Relaxed structures from a DFT study of the etch step (*O)2SiF2 + H2O(g) → (*O)SiF2(OH) + *OH (H2O breaking the Si-O back bond) on amorphous SiO2 with 4.1 F per nm²

They can include metastable forms, forms that only their symmetry keeps from distorting, and reference structures, such as a clean host or a free molecule. Many lattices were held, and may come from another functional. Learned potentials proposed many of the starting structures, and made any amorphous part.

A slab (6 F, 8 H, 55 O and 29 Si atoms), relaxed in r2SCAN+rVV10 with the first 34 atoms held:
98
Lattice="12.0481 0 0 -0.1842 12.0409 0 0 0 25" pbc="T T F"
H 6.495 8.504 6
H 1.397 2.37 6.221
H 5.891 4.253 6.189
H 11.44 11.547 6.235
O 0.269 11.591 6.618
O 0.771 2.226 6.933
O 8.161 3.645 7.092
H 10.633 4.226 7.212
Si 6.606 3.958 7.436
Si 6.571 8.685 7.449
Si 0.771 0.764 7.654
O 7.192 10.182 7.744
H 2.94 4.14 7.884
Si 9.444 3.98 8.027
O 5.941 2.668 8.148
O 7.549 7.546 8.092
O 5.076 8.57 8.086
O 2.237 0.405 8.21
O 6.488 5.182 8.481
O 9.145 0.083 8.704
O 11.695 0.874 8.784
O 9.067 5.368 8.81
O 3.884 10.753 8.875
O 9.703 2.679 8.951
Si 7.654 6.183 8.968
Si 7.948 10.878 9.001
Si 3.326 0.06 9.347
Si 10.2 1.178 9.301
Si 4.285 9.267 9.312
O 8.806 9.659 9.647
O 2.968 8.441 9.835
O 6.863 11.426 10.101
O 5.329 9.28 10.562
O 2.308 11.819 10.685
Si 3.014 4.298 9.332
O 3.001 5.893 9.471
O 4.473 1.165 9.661
Si 5.364 2.517 9.671
O 4.388 3.753 9.989
O 1.811 3.59 10.159
O 7.253 6.464 10.503
Si 2.837 7.024 10.583
O 6.522 2.619 10.826
O 10.337 1.082 10.902
Si 9.182 9.443 11.222
O 1.397 6.796 11.295
O 11.722 3.272 11.534
O 10.675 9.934 11.524
O 4.123 7.039 11.589
Si 1.29 3.317 11.673
O 8.96 7.923 11.708
Si 7.116 11.482 11.705
O 9.047 3.177 11.752
Si 10.454 2.356 11.907
Si 7.605 7.075 11.947
Si 4.941 8.415 11.914
Si 7.619 2.44 12.009
Si 1.986 0.283 12.133
O 7.949 0.86 12.081
O 8.168 10.344 12.098
O 1.929 1.915 12.219
O 0.313 11.768 12.332
O 6.379 8.004 12.537
O 1.665 4.58 12.65
O 5.854 11.317 12.713
Si 1.164 6.133 12.769
Si 11.432 10.547 12.813
O 3.962 9.28 12.857
O 7.751 5.896 13.033
O 2.735 11.633 13.272
O 10.716 1.817 13.398
O 11.699 6.178 13.371
O 0.276 9.323 13.373
O 7.197 2.803 13.541
O 1.98 7.176 13.726
O 10.388 11.217 13.879
Si 3.349 10.297 13.962
Si 1.2 8.455 14.396
Si 5.914 11.338 14.351
Si 10.313 0.675 14.457
O 9.764 7.474 14.539
F 5.858 5.119 14.634
Si 7.261 5.827 14.574
Si 11.152 6.727 14.819
F 7.105 10.41 14.821
O 6.24 0.781 14.917
O 8.794 0.992 14.893
Si 7.431 1.861 14.857
H 6.704 7.982 14.948
O 2.309 9.501 14.914
O 4.556 10.73 14.933
H 9.111 7.661 15.227
O 7.189 7.252 15.345
F 8.318 4.988 15.366
O 0.191 7.774 15.46
F 11.228 0.839 15.725
F 11.035 5.517 15.813
F 7.325 2.739 16.143

A slab (6 F, 8 H, 55 O and 29 Si atoms), relaxed in r2SCAN+rVV10 with the first 34 atoms held:
98
Lattice="12.0481 0 0 -0.1842 12.0409 0 0 0 25" pbc="T T F"
H 6.495 8.504 6
H 1.397 2.37 6.221
H 5.891 4.253 6.189
H 11.44 11.547 6.235
O 0.269 11.591 6.618
O 0.771 2.226 6.933
O 8.161 3.645 7.092
H 10.633 4.226 7.212
Si 6.606 3.958 7.436
Si 6.571 8.685 7.449
Si 0.771 0.764 7.654
O 7.192 10.182 7.744
H 2.94 4.14 7.884
Si 9.444 3.98 8.027
O 5.941 2.668 8.148
O 7.549 7.546 8.092
O 5.076 8.57 8.086
O 2.237 0.405 8.21
O 6.488 5.182 8.481
O 9.145 0.083 8.704
O 11.695 0.874 8.784
O 9.067 5.368 8.81
O 3.884 10.753 8.875
O 9.703 2.679 8.951
Si 7.654 6.183 8.968
Si 7.948 10.878 9.001
Si 3.326 0.06 9.347
Si 10.2 1.178 9.301
Si 4.285 9.267 9.312
O 8.806 9.659 9.647
O 2.968 8.441 9.835
O 6.863 11.426 10.101
O 5.329 9.28 10.562
O 2.308 11.819 10.685
Si 3.019 4.292 9.327
O 3.016 5.888 9.46
O 4.47 1.161 9.658
Si 5.358 2.512 9.656
O 4.387 3.746 9.993
O 1.812 3.572 10.137
O 7.311 6.408 10.533
Si 2.854 7.02 10.569
O 6.547 2.601 10.76
O 10.353 1.105 10.904
Si 9.183 9.472 11.22
O 1.402 6.785 11.262
O 11.743 3.292 11.544
O 10.641 10.051 11.53
O 4.131 7.029 11.582
O 9.039 7.932 11.62
O 9.042 3.189 11.742
Si 1.315 3.305 11.659
Si 7.101 11.495 11.709
Si 10.46 2.385 11.903
Si 5 8.376 11.918
Si 7.614 2.44 11.959
Si 7.719 7.062 11.956
Si 1.989 0.274 12.135
O 7.971 0.864 12.059
O 8.115 10.318 12.103
O 1.956 1.909 12.215
O 0.306 11.808 12.376
O 6.436 7.915 12.506
O 1.741 4.571 12.614
Si 1.188 6.104 12.723
O 5.842 11.386 12.734
Si 11.376 10.622 12.847
O 4.048 9.24 12.901
O 8.127 5.944 13.044
O 2.739 11.581 13.243
O 11.728 6.056 13.349
O 10.713 1.879 13.406
O 7.052 2.827 13.431
O 0.185 9.371 13.407
O 1.919 7.192 13.698
O 10.334 11.318 13.903
Si 3.357 10.257 13.957
O 8.955 8.707 14.288
H 8.424 9.512 14.268
Si 1.121 8.464 14.368
Si 5.843 11.455 14.371
Si 10.234 0.777 14.469
F 9.102 4.109 14.55
Si 8.594 5.61 14.537
O 8.698 1.112 14.841
Si 7.331 1.979 14.796
O 6.129 0.908 14.925
Si 11.43 6.356 14.934
O 2.276 9.471 14.879
F 7.086 10.63 14.907
O 4.519 10.774 14.947
O 9.844 6.418 15.155
H 9.22 8.609 15.207
O 0.095 7.744 15.412
F 7.383 5.775 15.513
F 11.084 0.935 15.782
F -0.015 5.179 15.788
F 7.229 2.933 16.032

A slab (6 F, 8 H, 55 O and 29 Si atoms), relaxed in r2SCAN+rVV10 with the first 34 atoms held:
98
Lattice="12.0481 0 0 -0.1842 12.0409 0 0 0 25" pbc="T T F"
H 6.495 8.504 6
H 1.397 2.37 6.221
H 5.891 4.253 6.189
H 11.44 11.547 6.235
O 0.269 11.591 6.618
O 0.771 2.226 6.933
O 8.161 3.645 7.092
H 10.633 4.226 7.212
Si 6.606 3.958 7.436
Si 6.571 8.685 7.449
Si 0.771 0.764 7.654
O 7.192 10.182 7.744
H 2.94 4.14 7.884
Si 9.444 3.98 8.027
O 5.941 2.668 8.148
O 7.549 7.546 8.092
O 5.076 8.57 8.086
O 2.237 0.405 8.21
O 6.488 5.182 8.481
O 9.145 0.083 8.704
O 11.695 0.874 8.784
O 9.067 5.368 8.81
O 3.884 10.753 8.875
O 9.703 2.679 8.951
Si 7.654 6.183 8.968
Si 7.948 10.878 9.001
Si 3.326 0.06 9.347
Si 10.2 1.178 9.301
Si 4.285 9.267 9.312
O 8.806 9.659 9.647
O 2.968 8.441 9.835
O 6.863 11.426 10.101
O 5.329 9.28 10.562
O 2.308 11.819 10.685
Si 3.01 4.288 9.329
O 2.988 5.886 9.481
O 4.468 1.165 9.659
Si 5.363 2.516 9.666
O 4.387 3.753 9.971
O 1.805 3.578 10.151
O 7.307 6.456 10.518
Si 2.824 7.027 10.575
O 6.546 2.596 10.781
O 10.344 1.097 10.903
Si 9.183 9.481 11.221
O 1.387 6.813 11.297
O 10.668 10.014 11.492
O 11.732 3.279 11.558
O 4.113 7.038 11.589
Si 1.303 3.309 11.671
O 9.006 7.966 11.733
Si 7.107 11.501 11.71
O 9.04 3.186 11.762
Si 10.45 2.367 11.914
Si 4.976 8.402 11.921
Si 7.602 2.451 11.997
Si 7.674 7.068 11.957
Si 2.003 0.289 12.135
O 7.959 0.871 12.071
O 8.15 10.352 12.1
O 1.956 1.92 12.224
O 0.319 11.809 12.346
H 4.764 5.409 12.388
O 6.399 7.924 12.524
O 1.702 4.584 12.631
O 5.251 4.622 12.666
O 5.851 11.349 12.73
Si 1.162 6.117 12.753
Si 11.421 10.596 12.795
O 3.998 9.255 12.876
O 8.054 5.931 13.028
O 0.249 9.342 13.321
O 2.745 11.611 13.259
O 10.717 1.822 13.402
O 11.695 6.112 13.361
O 7.142 2.786 13.52
H 5.272 4.657 13.628
O 1.926 7.169 13.745
O 10.378 11.234 13.876
Si 3.358 10.28 13.963
Si 1.139 8.476 14.363
Si 5.91 11.361 14.373
Si 10.296 0.691 14.463
Si 8.56 5.659 14.517
F 9.213 4.224 14.596
Si 7.415 1.882 14.848
F 7.125 10.474 14.836
O 8.778 1.015 14.893
Si 11.304 6.494 14.91
O 2.275 9.492 14.884
O 4.549 10.736 14.942
O 6.222 0.805 14.958
O 9.707 6.695 14.986
O 0.061 7.822 15.394
F 7.344 5.729 15.501
F 11.205 0.839 15.737
F 11.727 5.3 15.842
F 7.329 2.832 16.091

A slab (6 F, 8 H, 55 O and 29 Si atoms), relaxed in r2SCAN+rVV10 with the first 34 atoms held:
98
Lattice="12.0481 0 0 -0.1842 12.0409 0 0 0 25" pbc="T T F"
H 6.495 8.504 6
H 1.397 2.37 6.221
H 5.891 4.253 6.189
H 11.44 11.547 6.235
O 0.269 11.591 6.618
O 0.771 2.226 6.933
O 8.161 3.645 7.092
H 10.633 4.226 7.212
Si 6.606 3.958 7.436
Si 6.571 8.685 7.449
Si 0.771 0.764 7.654
O 7.192 10.182 7.744
H 2.94 4.14 7.884
Si 9.444 3.98 8.027
O 5.941 2.668 8.148
O 7.549 7.546 8.092
O 5.076 8.57 8.086
O 2.237 0.405 8.21
O 6.488 5.182 8.481
O 9.145 0.083 8.704
O 11.695 0.874 8.784
O 9.067 5.368 8.81
O 3.884 10.753 8.875
O 9.703 2.679 8.951
Si 7.654 6.183 8.968
Si 7.948 10.878 9.001
Si 3.326 0.06 9.347
Si 10.2 1.178 9.301
Si 4.285 9.267 9.312
O 8.806 9.659 9.647
O 2.968 8.441 9.835
O 6.863 11.426 10.101
O 5.329 9.28 10.562
O 2.308 11.819 10.685
Si 3.012 4.297 9.329
O 3.008 5.892 9.463
O 4.471 1.163 9.659
Si 5.358 2.516 9.661
O 4.382 3.749 9.99
O 1.804 3.587 10.146
O 7.31 6.456 10.519
Si 2.849 7.023 10.575
O 6.536 2.621 10.783
O 10.343 1.098 10.903
Si 9.183 9.48 11.222
O 1.404 6.796 11.279
O 11.735 3.28 11.55
O 10.661 10.028 11.493
O 4.13 7.031 11.584
Si 1.305 3.314 11.667
O 9.013 7.964 11.733
Si 7.102 11.493 11.71
O 9.043 3.183 11.761
Si 10.457 2.369 11.912
Si 4.977 8.391 11.92
Si 7.61 2.443 11.978
Si 7.675 7.074 11.96
Si 2 0.289 12.134
O 7.957 0.868 12.06
O 8.145 10.346 12.102
O 1.964 1.923 12.215
O 0.312 11.823 12.347
O 6.412 7.945 12.52
O 1.708 4.579 12.631
Si 1.17 6.118 12.74
O 5.846 11.359 12.731
Si 11.412 10.61 12.798
O 4.003 9.255 12.878
O 8.013 5.918 13.023
O 11.696 6.117 13.325
O 0.236 9.36 13.331
O 2.738 11.606 13.257
O 10.722 1.836 13.405
O 7.082 2.803 13.474
O 1.921 7.18 13.729
O 10.361 11.255 13.873
Si 3.351 10.272 13.96
Si 1.127 8.474 14.358
Si 5.891 11.376 14.375
Si 10.269 0.709 14.457
Si 8.521 5.68 14.532
F 9.124 4.22 14.58
Si 7.374 1.91 14.808
O 6.188 0.83 14.945
O 8.743 1.055 14.852
Si 11.293 6.481 14.878
O 9.699 6.709 14.925
O 2.266 9.489 14.883
F 7.115 10.511 14.855
O 4.535 10.743 14.943
O 0.048 7.808 15.379
F 7.269 5.835 15.459
F 11.138 0.854 15.758
F 11.73 5.272 15.779
F 7.303 2.856 16.064
H 8.767 4.08 17.234
O 9.166 4.954 17.307
H 8.54 5.451 17.843

A slab (6 F, 8 H, 55 O and 29 Si atoms), relaxed in r2SCAN+rVV10 with the first 34 atoms held:
98
Lattice="12.0481 0 0 -0.1842 12.0409 0 0 0 25" pbc="T T F"
H 6.495 8.504 6
H 1.397 2.37 6.221
H 5.891 4.253 6.189
H 11.44 11.547 6.235
O 0.269 11.591 6.618
O 0.771 2.226 6.933
O 8.161 3.645 7.092
H 10.633 4.226 7.212
Si 6.606 3.958 7.436
Si 6.571 8.685 7.449
Si 0.771 0.764 7.654
O 7.192 10.182 7.744
H 2.94 4.14 7.884
Si 9.444 3.98 8.027
O 5.941 2.668 8.148
O 7.549 7.546 8.092
O 5.076 8.57 8.086
O 2.237 0.405 8.21
O 6.488 5.182 8.481
O 9.145 0.083 8.704
O 11.695 0.874 8.784
O 9.067 5.368 8.81
O 3.884 10.753 8.875
O 9.703 2.679 8.951
Si 7.654 6.183 8.968
Si 7.948 10.878 9.001
Si 3.326 0.06 9.347
Si 10.2 1.178 9.301
Si 4.285 9.267 9.312
O 8.806 9.659 9.647
O 2.968 8.441 9.835
O 6.863 11.426 10.101
O 5.329 9.28 10.562
O 2.308 11.819 10.685
Si 3.01 4.297 9.33
O 3.01 5.893 9.467
O 4.473 1.162 9.659
Si 5.359 2.516 9.662
O 4.38 3.747 9.99
O 1.798 3.594 10.148
O 7.304 6.459 10.518
Si 2.846 7.023 10.577
O 6.535 2.621 10.788
O 10.337 1.091 10.902
Si 9.184 9.481 11.222
O 1.4 6.797 11.281
O 10.663 10.024 11.492
O 11.733 3.267 11.558
O 4.125 7.036 11.589
Si 1.301 3.315 11.67
O 9.007 7.963 11.737
Si 7.104 11.494 11.708
O 9.045 3.181 11.757
Si 10.454 2.354 11.924
Si 4.968 8.398 11.922
Si 7.612 2.444 11.983
Si 7.663 7.084 11.955
Si 2 0.295 12.132
O 7.952 0.867 12.067
O 8.143 10.344 12.103
O 1.973 1.928 12.213
O 0.313 11.83 12.331
O 6.405 7.954 12.523
O 1.703 4.582 12.634
Si 1.169 6.121 12.744
O 5.846 11.354 12.728
Si 11.412 10.622 12.793
O 3.999 9.264 12.879
O 7.981 5.922 13.025
O 11.696 6.111 13.34
O 0.243 9.37 13.322
O 2.737 11.616 13.258
O 10.7 1.82 13.41
O 7.096 2.811 13.48
O 1.915 7.189 13.73
O 10.365 11.267 13.857
Si 3.345 10.282 13.961
Si 1.124 8.488 14.356
Si 5.883 11.386 14.366
Si 10.283 0.699 14.502
Si 8.523 5.682 14.512
F 9.16 4.241 14.6
Si 7.388 1.926 14.824
O 6.207 0.829 14.941
O 8.758 1.077 14.883
Si 11.286 6.503 14.88
O 9.688 6.72 14.928
O 2.266 9.497 14.887
F 7.092 10.486 14.853
O 4.532 10.755 14.942
O 0.044 7.823 15.377
F 7.342 5.793 15.53
F 11.238 0.945 15.725
F 11.675 5.305 15.824
F 7.278 2.875 16.065
H 8.687 10.417 16.132
O 9.523 10.783 16.44
H 9.36 11.058 17.347

A slab (6 F, 8 H, 55 O and 29 Si atoms), relaxed in r2SCAN+rVV10 with the first 34 atoms held:
98
Lattice="12.0481 0 0 -0.1842 12.0409 0 0 0 25" pbc="T T F"
H 6.495 8.504 6
H 1.397 2.37 6.221
H 5.891 4.253 6.189
H 11.44 11.547 6.235
O 0.269 11.591 6.618
O 0.771 2.226 6.933
O 8.161 3.645 7.092
H 10.633 4.226 7.212
Si 6.606 3.958 7.436
Si 6.571 8.685 7.449
Si 0.771 0.764 7.654
O 7.192 10.182 7.744
H 2.94 4.14 7.884
Si 9.444 3.98 8.027
O 5.941 2.668 8.148
O 7.549 7.546 8.092
O 5.076 8.57 8.086
O 2.237 0.405 8.21
O 6.488 5.182 8.481
O 9.145 0.083 8.704
O 11.695 0.874 8.784
O 9.067 5.368 8.81
O 3.884 10.753 8.875
O 9.703 2.679 8.951
Si 7.654 6.183 8.968
Si 7.948 10.878 9.001
Si 3.326 0.06 9.347
Si 10.2 1.178 9.301
Si 4.285 9.267 9.312
O 8.806 9.659 9.647
O 2.968 8.441 9.835
O 6.863 11.426 10.101
O 5.329 9.28 10.562
O 2.308 11.819 10.685
Si 3.019 4.296 9.329
O 3 5.89 9.478
O 4.469 1.166 9.661
Si 5.361 2.517 9.66
O 4.391 3.754 9.991
O 1.82 3.565 10.14
O 7.264 6.466 10.499
Si 2.834 7.027 10.582
O 6.54 2.616 10.782
O 10.362 1.095 10.903
Si 9.165 9.445 11.227
O 1.38 6.793 11.279
O 11.745 3.295 11.532
O 10.643 9.978 11.546
O 4.108 7.045 11.6
O 9.065 3.196 11.711
Si 1.313 3.31 11.66
O 8.985 7.919 11.683
Si 7.114 11.507 11.707
Si 10.47 2.383 11.89
Si 4.978 8.394 11.923
Si 7.638 2.463 11.958
Si 7.649 7.038 11.958
Si 1.982 0.272 12.134
O 7.978 0.881 12.056
O 8.126 10.33 12.107
O 1.935 1.906 12.22
O 0.308 11.769 12.36
O 6.403 7.939 12.533
O 1.728 4.577 12.618
Si 1.178 6.113 12.747
O 5.856 11.412 12.737
Si 11.388 10.58 12.845
O 4.037 9.279 12.894
O 7.967 5.828 12.967
O 2.735 11.609 13.256
O 10.714 1.877 13.397
O 11.735 6.072 13.421
O 0.188 9.345 13.449
O 7.161 2.859 13.46
O 1.95 7.196 13.699
H 7.451 5.749 13.775
O 10.338 11.288 13.885
Si 3.364 10.289 13.965
Si 1.159 8.456 14.398
Si 5.868 11.478 14.372
Si 10.277 0.75 14.456
O 8.977 8.625 14.558
H 8.418 9.414 14.566
Si 7.407 1.983 14.807
O 6.19 0.928 14.94
O 8.753 1.088 14.867
O 2.301 9.486 14.892
F 7.101 10.618 14.895
O 4.535 10.814 14.946
Si 11.499 6.328 15.026
O 9.946 6.373 15.41
O 0.189 7.718 15.477
F 7.41 6.75 15.574
F 11.167 0.906 15.742
Si 8.812 7.482 15.666
F 0.101 5.12 15.796
F 7.38 2.981 16.012
F 8.902 8.037 17.133

A slab (6 F, 8 H, 55 O and 29 Si atoms), relaxed in r2SCAN+rVV10 with the first 34 atoms held:
98
Lattice="12.0481 0 0 -0.1842 12.0409 0 0 0 25" pbc="T T F"
H 6.495 8.504 6
H 1.397 2.37 6.221
H 5.891 4.253 6.189
H 11.44 11.547 6.235
O 0.269 11.591 6.618
O 0.771 2.226 6.933
O 8.161 3.645 7.092
H 10.633 4.226 7.212
Si 6.606 3.958 7.436
Si 6.571 8.685 7.449
Si 0.771 0.764 7.654
O 7.192 10.182 7.744
H 2.94 4.14 7.884
Si 9.444 3.98 8.027
O 5.941 2.668 8.148
O 7.549 7.546 8.092
O 5.076 8.57 8.086
O 2.237 0.405 8.21
O 6.488 5.182 8.481
O 9.145 0.083 8.704
O 11.695 0.874 8.784
O 9.067 5.368 8.81
O 3.884 10.753 8.875
O 9.703 2.679 8.951
Si 7.654 6.183 8.968
Si 7.948 10.878 9.001
Si 3.326 0.06 9.347
Si 10.2 1.178 9.301
Si 4.285 9.267 9.312
O 8.806 9.659 9.647
O 2.968 8.441 9.835
O 6.863 11.426 10.101
O 5.329 9.28 10.562
O 2.308 11.819 10.685
Si 3.016 4.296 9.331
O 3.001 5.89 9.479
O 4.471 1.164 9.66
Si 5.36 2.516 9.66
O 4.388 3.751 9.991
O 1.813 3.57 10.143
O 7.277 6.453 10.503
Si 2.835 7.027 10.585
O 6.547 2.62 10.778
O 10.352 1.112 10.904
Si 9.174 9.461 11.226
O 1.382 6.792 11.281
O 11.74 3.302 11.547
O 10.651 9.995 11.535
O 4.112 7.044 11.598
Si 1.314 3.312 11.666
O 9.002 7.929 11.682
Si 7.11 11.499 11.712
O 9.058 3.219 11.761
Si 10.472 2.381 11.908
Si 7.66 7.058 11.947
Si 4.981 8.393 11.926
O 7.991 0.875 12.041
Si 7.626 2.443 11.966
Si 1.989 0.274 12.136
O 8.129 10.33 12.1
O 1.938 1.909 12.218
O 0.312 11.779 12.358
O 6.409 7.923 12.527
O 1.727 4.579 12.622
O 5.86 11.416 12.744
H 8.585 5.203 12.805
Si 1.176 6.115 12.751
Si 11.393 10.589 12.842
O 4.041 9.276 12.895
O 7.934 5.881 13.025
O 2.741 11.608 13.254
O 10.713 1.867 13.409
O 11.727 6.071 13.416
O 0.187 9.343 13.434
O 7.149 2.846 13.462
O 1.943 7.196 13.704
O 10.346 11.284 13.885
Si 3.372 10.289 13.969
Si 1.154 8.462 14.396
Si 5.892 11.451 14.39
Si 10.268 0.735 14.469
F 8.895 8.504 14.503
Si 7.392 1.971 14.819
O 6.182 0.916 14.945
O 8.747 1.091 14.864
H 7.108 6.147 14.9
O 2.296 9.491 14.885
F 7.118 10.605 14.891
O 4.539 10.806 14.949
Si 11.491 6.334 15.028
O 9.935 6.345 15.386
O 0.17 7.732 15.466
Si 8.735 7.407 15.635
O 7.293 6.718 15.657
F 11.155 0.897 15.754
F 0.117 5.136 15.792
F 7.368 2.984 16.011
F 8.942 8.134 17.007

A slab (6 F, 8 H, 55 O and 29 Si atoms), relaxed in r2SCAN+rVV10 with the first 34 atoms held:
98
Lattice="12.0481 0 0 -0.1842 12.0409 0 0 0 25" pbc="T T F"
H 6.495 8.504 6
H 1.397 2.37 6.221
H 5.891 4.253 6.189
H 11.44 11.547 6.235
O 0.269 11.591 6.618
O 0.771 2.226 6.933
O 8.161 3.645 7.092
H 10.633 4.226 7.212
Si 6.606 3.958 7.436
Si 6.571 8.685 7.449
Si 0.771 0.764 7.654
O 7.192 10.182 7.744
H 2.94 4.14 7.884
Si 9.444 3.98 8.027
O 5.941 2.668 8.148
O 7.549 7.546 8.092
O 5.076 8.57 8.086
O 2.237 0.405 8.21
O 6.488 5.182 8.481
O 9.145 0.083 8.704
O 11.695 0.874 8.784
O 9.067 5.368 8.81
O 3.884 10.753 8.875
O 9.703 2.679 8.951
Si 7.654 6.183 8.968
Si 7.948 10.878 9.001
Si 3.326 0.06 9.347
Si 10.2 1.178 9.301
Si 4.285 9.267 9.312
O 8.806 9.659 9.647
O 2.968 8.441 9.835
O 6.863 11.426 10.101
O 5.329 9.28 10.562
O 2.308 11.819 10.685
Si 3.016 4.296 9.329
O 3.002 5.891 9.473
O 4.47 1.165 9.662
Si 5.362 2.517 9.663
O 4.387 3.752 9.99
O 1.814 3.574 10.144
O 7.285 6.481 10.501
Si 2.834 7.025 10.578
O 6.536 2.623 10.79
O 10.359 1.095 10.902
Si 9.162 9.452 11.231
O 1.38 6.791 11.273
O 11.736 3.295 11.536
O 10.653 9.963 11.531
O 4.107 7.044 11.597
O 9.06 3.195 11.733
Si 1.303 3.313 11.661
Si 7.113 11.513 11.706
O 8.969 7.946 11.764
Si 10.464 2.377 11.899
Si 4.964 8.4 11.919
O 7.978 0.884 12.048
Si 7.629 2.463 11.972
Si 7.629 7.041 11.971
Si 1.986 0.277 12.132
O 8.137 10.35 12.104
O 1.928 1.909 12.218
O 0.319 11.754 12.35
O 6.392 7.968 12.534
O 1.712 4.578 12.625
Si 1.175 6.118 12.743
O 5.853 11.41 12.732
Si 11.397 10.568 12.829
O 4.015 9.285 12.881
O 7.867 5.8 12.96
O 2.74 11.626 13.261
O 10.722 1.857 13.399
O 11.724 6.1 13.404
O 0.178 9.32 13.443
O 7.149 2.823 13.481
O 1.958 7.194 13.692
H 7.697 5.985 13.892
O 10.346 11.268 13.862
Si 3.357 10.297 13.96
Si 1.167 8.452 14.394
Si 5.883 11.434 14.369
Si 10.288 0.719 14.452
Si 7.418 1.945 14.821
F 7.079 10.502 14.845
O 8.769 1.06 14.87
O 2.294 9.496 14.886
O 4.535 10.793 14.943
O 6.223 0.867 14.97
Si 11.424 6.395 14.987
H 7.062 8.462 14.973
O 9.862 6.645 15.252
O 7.479 7.644 15.266
O 0.218 7.705 15.484
F 11.188 0.865 15.732
F 11.879 5.135 15.808
F 9.546 9.18 15.816
F 7.388 2.94 16.03
Si 8.924 7.743 15.968
F 8.837 7.42 17.5

A slab (6 F, 8 H, 55 O and 29 Si atoms), relaxed in r2SCAN+rVV10 with the first 34 atoms held:
98
Lattice="12.0481 0 0 -0.1842 12.0409 0 0 0 25" pbc="T T F"
H 6.495 8.504 6
H 1.397 2.37 6.221
H 5.891 4.253 6.189
H 11.44 11.547 6.236
O 0.269 11.59 6.618
O 0.771 2.226 6.933
O 8.161 3.645 7.092
H 10.634 4.226 7.212
Si 6.606 3.958 7.436
Si 6.571 8.685 7.449
Si 0.771 0.764 7.654
O 7.192 10.182 7.744
H 2.94 4.14 7.884
Si 9.444 3.98 8.027
O 5.941 2.668 8.148
O 7.549 7.546 8.092
O 5.076 8.57 8.086
O 2.237 0.405 8.21
O 6.488 5.182 8.481
O 9.145 0.083 8.704
O 11.695 0.874 8.784
O 9.067 5.368 8.81
O 3.884 10.753 8.875
O 9.703 2.679 8.951
Si 7.654 6.183 8.968
Si 7.948 10.878 9
Si 3.326 0.06 9.346
Si 10.2 1.178 9.301
Si 4.285 9.267 9.312
O 8.806 9.659 9.647
O 2.968 8.441 9.835
O 6.863 11.426 10.101
O 5.329 9.28 10.562
O 2.308 11.819 10.685
Si 3.019 4.296 9.329
O 2.996 5.889 9.48
O 4.469 1.166 9.662
Si 5.36 2.518 9.66
O 4.392 3.756 9.991
O 1.821 3.563 10.141
O 7.265 6.467 10.499
Si 2.832 7.027 10.583
O 6.54 2.616 10.782
O 10.362 1.095 10.903
Si 9.166 9.445 11.226
O 1.379 6.797 11.282
O 11.746 3.294 11.533
O 10.643 9.981 11.544
O 4.107 7.044 11.601
O 9.066 3.194 11.712
Si 1.315 3.31 11.661
O 8.989 7.918 11.678
Si 7.114 11.506 11.707
Si 10.471 2.382 11.891
Si 4.978 8.392 11.923
Si 7.638 2.461 11.957
Si 7.653 7.038 11.958
Si 1.984 0.273 12.134
O 7.977 0.879 12.056
O 8.126 10.328 12.106
O 1.937 1.906 12.222
O 0.309 11.771 12.361
O 6.403 7.934 12.533
O 1.728 4.578 12.617
Si 1.176 6.113 12.748
O 5.856 11.41 12.738
Si 11.388 10.582 12.843
O 4.038 9.277 12.895
O 7.985 5.835 12.971
O 2.736 11.608 13.256
O 10.715 1.874 13.398
O 11.733 6.072 13.422
O 0.187 9.345 13.446
O 7.161 2.861 13.459
H 7.425 5.704 13.743
O 1.947 7.196 13.702
O 10.338 11.286 13.885
Si 3.364 10.287 13.965
Si 1.156 8.457 14.398
Si 5.866 11.478 14.372
Si 10.275 0.748 14.456
O 8.913 8.573 14.544
H 8.366 9.369 14.57
Si 7.405 1.982 14.806
O 6.186 0.929 14.938
O 8.75 1.087 14.863
O 2.299 9.487 14.891
F 7.101 10.622 14.898
O 4.534 10.812 14.946
Si 11.499 6.327 15.027
O 9.947 6.356 15.416
O 0.181 7.722 15.475
F 7.404 6.673 15.609
F 11.16 0.904 15.745
Si 8.788 7.44 15.668
F 0.111 5.125 15.798
F 7.377 2.98 16.012
F 8.886 8.024 17.124
